Relaxed point defects in BLiO2 (I-42d)

Each is one defect in a periodic cell, named by the atoms that it adds and removes. Nearby atoms may have rearranged, and its site needn't be the most stable one. Unless it was free, the lattice is the bulk crystal's, which may come from another functional.

One B vacancy (B31Li32O64, net moment 3 μB), relaxed in r2SCAN:
127
Lattice="0 -8.3548 -6.5354 -8.3548 0 -6.5354 0 8.3548 -6.5354" pbc="T T T"
O -7.304 -1.446 -17.187
Li -8.351 -4.228 -16.268
O -6.928 -3.125 -15.533
O -5.616 -1.035 -15.535
O -6.938 1.05 -15.533
B -6.268 -4.161 -14.708
B -6.283 0.005 -14.713
B -2.158 -0.013 -14.717
Li -4.183 2.088 -14.676
Li -8.326 -6.333 -14.553
O -7.316 -4.814 -13.89
O -5.22 -3.504 -13.898
O -7.317 -0.664 -13.894
O -3.19 -0.677 -13.904
O -5.248 0.666 -13.882
O -7.31 3.5 -13.902
Li -6.266 -2.076 -13.077
B -4.21 -0.005 -13.07
Li -6.279 2.088 -13.065
B -8.35 4.144 -13.072
B -4.177 4.177 -13.059
Li -2.119 2.137 -12.97
Li -6.235 6.218 -12.97
O -4.841 -5.22 -12.27
O -7.689 -3.107 -12.259
O -3.514 -3.135 -12.27
O -3.541 1.039 -12.252
O -7.573 -7.135 -12.175
O -0.782 -1.22 -12.175
O -4.855 -1.045 -12.24
O -7.691 1.037 -12.248
O -4.851 3.135 -12.244
O -7.678 5.165 -12.237
Li -2.022 0.028 -11.589
Li -6.267 -4.172 -11.466
B -4.181 -6.259 -11.444
B -8.349 -2.072 -11.428
B -4.173 -2.096 -11.444
Li -6.278 0 -11.422
B -4.194 2.086 -11.433
Li -6.266 4.153 -11.388
Li -2.089 4.202 -11.388
B -8.342 6.196 -11.424
O -1.05 1.446 -10.652
O -5.237 -6.915 -10.637
O -3.134 -5.589 -10.63
O -7.312 -5.549 -10.582
O -5.22 -2.766 -10.63
O -1.043 -2.806 -10.582
O -7.305 -1.417 -10.608
O -3.118 -1.439 -10.637
O -5.23 1.427 -10.609
O -7.32 2.739 -10.607
O -3.142 2.749 -10.622
O -5.212 5.606 -10.622
Li -4.126 0.004 -9.873
Li 0 0 -9.902
B -6.259 -6.26 -9.796
B -2.095 -6.259 -9.81
Li -4.177 -4.177 -9.803
B -6.26 -2.095 -9.81
B -2.095 -2.095 -9.796
B -6.273 2.089 -9.791
B -2.089 2.082 -9.816
Li -4.177 4.177 -9.803
B -6.266 6.273 -9.816
B -2.082 6.266 -9.791
Li -0.004 4.228 -9.733
O -2.806 -7.312 -9.024
O -5.589 -5.22 -8.976
O -1.439 -5.237 -8.97
O -6.915 -3.118 -8.97
O -2.766 -3.134 -8.976
O -5.549 -1.043 -9.024
O -1.417 -1.05 -8.998
O -2.739 1.035 -8.999
O -6.908 1.05 -8.955
O -5.606 3.142 -8.985
O -1.427 3.125 -8.997
O -2.749 5.212 -8.985
B -6.259 -4.173 -8.162
B -2.096 -4.181 -8.162
Li 0 -2.077 -8.184
B -6.196 0.013 -8.182
B -2.072 -0.005 -8.178
Li -4.153 2.089 -8.219
Li 0 2.077 -8.184
B -2.086 4.161 -8.173
Li -4.202 6.266 -8.219
Li -4.172 -2.088 -8.141
Li -0.028 6.333 -8.017
O -1.22 -7.573 -7.431
O -1.045 -3.5 -7.367
O -7.135 -0.782 -7.431
O -5.165 0.677 -7.369
O -1.037 0.664 -7.358
O -3.135 3.504 -7.362
O -1.039 4.814 -7.354
O -3.135 -4.841 -7.336
O -5.22 -3.514 -7.336
O -3.107 -0.666 -7.347
Li -6.218 2.119 -6.637
Li -2.137 6.235 -6.637
B -0.005 -4.144 -6.537
Li -2.076 -2.088 -6.529
B -4.144 0.005 -6.534
B 0 0 -6.535
Li -2.088 2.076 -6.541
B -4.177 4.177 -6.547
O -0.677 -5.165 -5.702
O -3.504 -3.135 -5.709
O -4.814 -1.039 -5.716
O -0.664 -1.037 -5.712
O -3.5 1.045 -5.704
O -0.666 3.107 -5.724
Li -6.333 -0.028 -5.054
B -0.013 -6.196 -4.889
B -4.161 -2.086 -4.898
Li -2.077 0 -4.887
B -0.005 2.072 -4.893
Li -2.088 4.172 -4.93
O -1.035 -2.739 -4.072
O -3.125 -1.427 -4.074
O -1.05 1.417 -4.073
Li -4.228 -0.004 -3.338
Li 0 0 -3.169
O -1.446 -1.05 -2.419
